Relaxed structures from a DFT study of Al substituting for Ru at the coincidence interface of RuAl(110) with Ti-terminated TiN(111)

They can include metastable forms and reference structures, such as a clean host or a free molecule. Learned potentials proposed many of the starting structures, and made any amorphous part.

A slab (Al78N63Ru78Ti84, net moment 16.1 μB), relaxed in r2SCAN with the first 68 atoms held:
303
Lattice="-2.9827 8.4365 0 -17.8964 -4.2182 0 0 0 33.09" pbc="T T F"
N -14.542 -3.151 12.512
N -12.57 -0.913 12.497
N -15.535 -0.338 12.491
N -18.515 0.248 12.505
N -10.617 1.309 12.548
N -13.598 1.882 12.526
N -16.556 2.457 12.535
N -11.647 4.104 12.512
N -14.607 4.693 12.485
N -3.623 5.074 12.537
N -17.485 -2.55 12.551
N -9.612 -1.518 12.564
N -4.587 0.071 12.612
N -7.617 0.705 12.587
N -2.596 2.283 12.603
N -5.631 2.909 12.602
N -19.497 3.048 12.554
N -8.658 3.514 12.564
N -6.622 5.694 12.595
N -9.627 6.313 12.62
N -4.571 7.875 12.579
Ti -11.995 2.434 13.645
Ti -12.896 -2.577 13.671
Ti -15.791 -1.997 13.681
Ti -18.78 -1.41 13.663
Ti -7.98 -0.923 13.706
Ti -10.929 -0.317 13.71
Ti -13.887 0.222 13.735
Ti -16.855 0.752 13.744
Ti -19.837 1.321 13.712
Ti -8.972 1.828 13.741
Ti -14.958 3.036 13.662
Ti -3.946 3.429 13.73
Ti -17.883 3.623 13.701
Ti -20.792 4.231 13.72
Ti -12.997 5.222 13.688
Ti -4.922 6.165 13.694
Ti -7.95 6.827 13.738
Ti -2.849 0.608 13.771
Ti -5.904 1.201 13.764
Ti -7.011 4.033 13.758
Ti -10.038 4.619 13.76
Ru -15.47 -3.628 15.797
Ru -12.335 0.42 15.821
Ru -9.36 0.365 15.821
Ru -15.378 0.53 15.838
Ru -18.414 0.641 15.845
Ru -15.34 4.634 15.788
Ru -6.486 0.363 15.936
Ru -0.652 0.641 15.897
Ru -12.19 4.625 15.875
Ru -6.302 4.822 15.922
Ru -3.452 4.836 15.864
Al -13.932 -1.593 16.047
Ru -3.638 0.549 16
Ru -9.165 4.659 15.965
Al -10.859 -1.746 16.077
Al -17.003 -1.483 16.068
Al -13.752 2.548 16.07
Al -10.732 2.527 16.069
Al -7.798 2.546 16.138
Al -16.845 2.63 16.089
Al -2.088 2.718 16.123
Al -19.919 2.755 16.115
Al -7.808 -1.767 16.24
Al -4.996 2.647 16.172
Al -4.99 6.977 16.248
Al -7.888 6.814 16.363
Ti -17.89 -4.203 6.53
Ti -12.9 -2.586 6.501
Ti -15.892 -1.992 6.508
Ti -18.881 -1.392 6.531
Ti -7.923 -0.965 6.541
Ti -10.908 -0.364 6.515
Ti -13.898 0.226 6.502
Ti -16.889 0.818 6.508
Ti -19.877 1.419 6.528
Ti -8.919 1.845 6.538
Ti -11.9 2.445 6.516
Ti -14.89 3.041 6.504
Ti -17.882 3.633 6.511
Ti -9.914 4.658 6.541
Ti -12.896 5.257 6.517
Ti -4.96 6.248 6.55
Ti -2.974 0.623 6.551
Ti -5.945 1.236 6.555
Ti -3.969 3.437 6.551
Ti -6.941 4.049 6.556
Ti -7.932 6.863 6.556
N -16.224 -3.674 7.629
N -11.242 -2.048 7.623
N -14.23 -1.455 7.616
N -17.218 -0.861 7.63
N -9.254 0.165 7.648
N -12.239 0.762 7.623
N -15.228 1.354 7.615
N -18.214 1.952 7.63
N -10.25 2.979 7.647
N -13.235 3.574 7.622
N -16.222 4.166 7.616
N -11.243 5.792 7.648
N -6.275 -0.438 7.674
N -1.311 1.149 7.656
N -4.291 1.76 7.676
N -7.271 2.373 7.672
N -2.307 3.96 7.653
N -5.289 4.572 7.675
N -8.266 5.185 7.672
N -3.3 6.775 7.656
N -6.281 7.387 7.677
Ti -14.565 -3.139 8.823
Ti -17.542 -2.546 8.846
Ti -9.59 -1.515 8.845
Ti -12.573 -0.921 8.824
Ti -15.559 -0.326 8.828
Ti -18.543 0.272 8.846
Ti -10.586 1.294 8.848
Ti -13.571 1.888 8.825
Ti -16.552 2.481 8.828
Ti -19.532 3.083 8.848
Ti -14.569 4.705 8.827
Ti -4.623 0.086 8.899
Ti -7.605 0.695 8.877
Ti -2.628 2.278 8.875
Ti -5.613 2.891 8.889
Ti -8.599 3.507 8.881
Ti -11.586 4.111 8.85
Ti -3.628 5.094 8.871
Ti -6.613 5.707 8.886
Ti -9.594 6.317 8.874
Ti -4.621 7.908 8.875
N -12.906 -2.599 10.072
N -15.878 -2.01 10.081
N -18.864 -1.41 10.103
N -7.937 -0.978 10.125
N -10.921 -0.377 10.089
N -13.901 0.212 10.071
N -2.961 0.61 10.137
N -16.877 0.803 10.078
N -5.95 1.226 10.148
N -19.859 1.403 10.101
N -8.936 1.835 10.119
N -11.922 2.431 10.083
N -14.906 3.019 10.069
N -3.962 3.416 10.127
N -17.876 3.614 10.081
N -6.954 4.036 10.137
N -20.852 4.217 10.106
N -9.935 4.65 10.119
N -12.913 5.249 10.086
N -4.951 6.236 10.129
N -7.938 6.85 10.146
Ti -16.206 -3.687 11.35
Ti -11.242 -2.051 11.326
Ti -14.215 -1.462 11.312
Ti -17.205 -0.879 11.325
Ti -12.261 0.762 11.334
Ti -15.223 1.345 11.343
Ti -10.279 2.971 11.347
Ti -13.266 3.564 11.31
Ti -16.227 4.158 11.315
Ti -6.28 -0.448 11.389
Ti -9.279 0.17 11.362
Ti -1.287 1.131 11.378
Ti -4.27 1.754 11.418
Ti -18.197 1.917 11.35
Ti -7.277 2.36 11.392
Ti -2.309 3.938 11.36
Ti -5.303 4.562 11.386
Ti -8.296 5.195 11.407
Ti -11.267 5.785 11.373
Ti -3.272 6.752 11.365
Ti -6.266 7.378 11.399
Al -16.867 4.732 18.047
Al -16.899 -3.651 18.086
Ru -15.394 -1.578 18.088
Ru -12.378 -1.64 18.081
Ru -18.389 -1.537 18.134
Al -10.866 0.449 18.071
Al -16.878 0.545 18.073
Al -13.86 0.483 18.06
Ru -15.347 2.603 18.097
Ru -12.338 2.561 18.107
Ru -9.369 2.567 18.144
Ru -18.371 2.663 18.112
Al -13.844 4.673 18.062
Al -1.973 4.785 18.099
Ru -9.386 -1.673 18.152
Al -7.918 0.464 18.154
Al -4.97 0.513 18.222
Al -1.992 0.568 18.17
Ru -6.415 2.605 18.186
Ru -3.46 2.655 18.174
Al -10.842 4.656 18.151
Al -7.855 4.699 18.209
Al -4.912 4.752 18.168
Ru -3.454 6.902 18.183
Ru -9.395 6.783 18.278
Ru -6.41 6.863 18.279
Al -16.864 -1.581 20.23
Al -13.877 -1.605 20.206
Al -10.898 -1.628 20.237
Ru -18.356 0.532 20.219
Ru -15.365 0.51 20.199
Ru -12.377 0.485 20.203
Ru -9.41 0.479 20.241
Ru -0.455 0.542 20.244
Al -16.857 2.624 20.216
Al -13.864 2.598 20.218
Ru -18.352 4.744 20.2
Ru -15.366 4.713 20.192
Ru -12.384 4.692 20.228
Al -7.931 -1.628 20.316
Ru -6.434 0.494 20.289
Ru -3.442 0.526 20.292
Al -19.838 2.643 20.263
Al -10.883 2.591 20.251
Al -7.911 2.598 20.289
Al -4.928 2.623 20.299
Al -1.953 2.641 20.272
Ru -9.393 4.699 20.28
Ru -6.404 4.725 20.291
Ru -3.43 4.749 20.259
Al -4.911 6.855 20.334
Al -7.906 6.83 20.36
Al -16.851 -3.699 22.337
Ru -15.364 -1.597 22.337
Ru -12.389 -1.61 22.342
Al -16.856 0.512 22.322
Al -13.874 0.502 22.316
Al -10.9 0.496 22.341
Ru -15.366 2.612 22.335
Ru -12.386 2.604 22.349
Al -16.857 4.725 22.315
Al -13.881 4.712 22.326
Ru -18.345 -1.59 22.363
Ru -9.417 -1.617 22.381
Al -7.925 0.496 22.376
Al -4.932 0.506 22.391
Al -1.936 0.518 22.373
Ru -18.343 2.624 22.355
Ru -9.405 2.607 22.383
Ru -6.42 2.614 22.403
Ru -3.435 2.623 22.395
Al -10.902 4.712 22.36
Al -7.908 4.721 22.388
Al -4.916 4.732 22.385
Al -1.938 4.735 22.355
Ru -9.411 6.825 22.416
Ru -6.411 6.839 22.425
Ru -3.422 6.847 22.396
Al -13.876 -1.604 24.445
Ru -18.34 0.51 24.445
Ru -15.365 0.507 24.426
Ru -12.391 0.502 24.436
Al -16.852 2.617 24.449
Al -13.879 2.612 24.445
Ru -18.343 4.729 24.435
Ru -15.37 4.721 24.43
Ru -12.394 4.717 24.448
Al -16.85 -1.599 24.452
Al -10.906 -1.607 24.466
Al -7.924 -1.608 24.495
Ru -9.413 0.501 24.462
Ru -6.425 0.505 24.48
Ru -3.431 0.511 24.479
Ru -0.442 0.515 24.459
Al -19.827 2.62 24.478
Al -10.902 2.61 24.468
Al -7.917 2.612 24.494
Al -4.925 2.616 24.5
Al -1.935 2.62 24.479
Ru -9.409 4.718 24.472
Ru -6.416 4.723 24.483
Ru -3.426 4.727 24.472
Al -7.913 6.833 24.512
Al -4.916 6.837 24.506
Al -16.842 -3.715 26.537
Ru -15.363 -1.603 26.546
Al -16.846 0.506 26.526
Al -13.881 0.505 26.522
Al -10.911 0.505 26.54
Ru -15.364 2.616 26.544
Al -16.855 4.724 26.524
Al -13.888 4.726 26.53
Al -10.91 4.727 26.548
Al -1.925 4.725 26.547
Ru -18.333 -1.601 26.561
Ru -12.397 -1.605 26.552
Ru -9.421 -1.605 26.572
Al -7.925 0.506 26.557
Al -4.927 0.505 26.563
Al -1.93 0.503 26.555
Ru -18.332 2.616 26.558
Ru -12.398 2.614 26.554
Ru -9.417 2.614 26.575
Ru -6.422 2.615 26.588
Ru -3.424 2.616 26.581
Al -7.917 4.726 26.562
Al -4.917 4.725 26.563
Ru -9.413 6.833 26.59
Ru -6.414 6.834 26.593
Ru -3.418 6.835 26.581
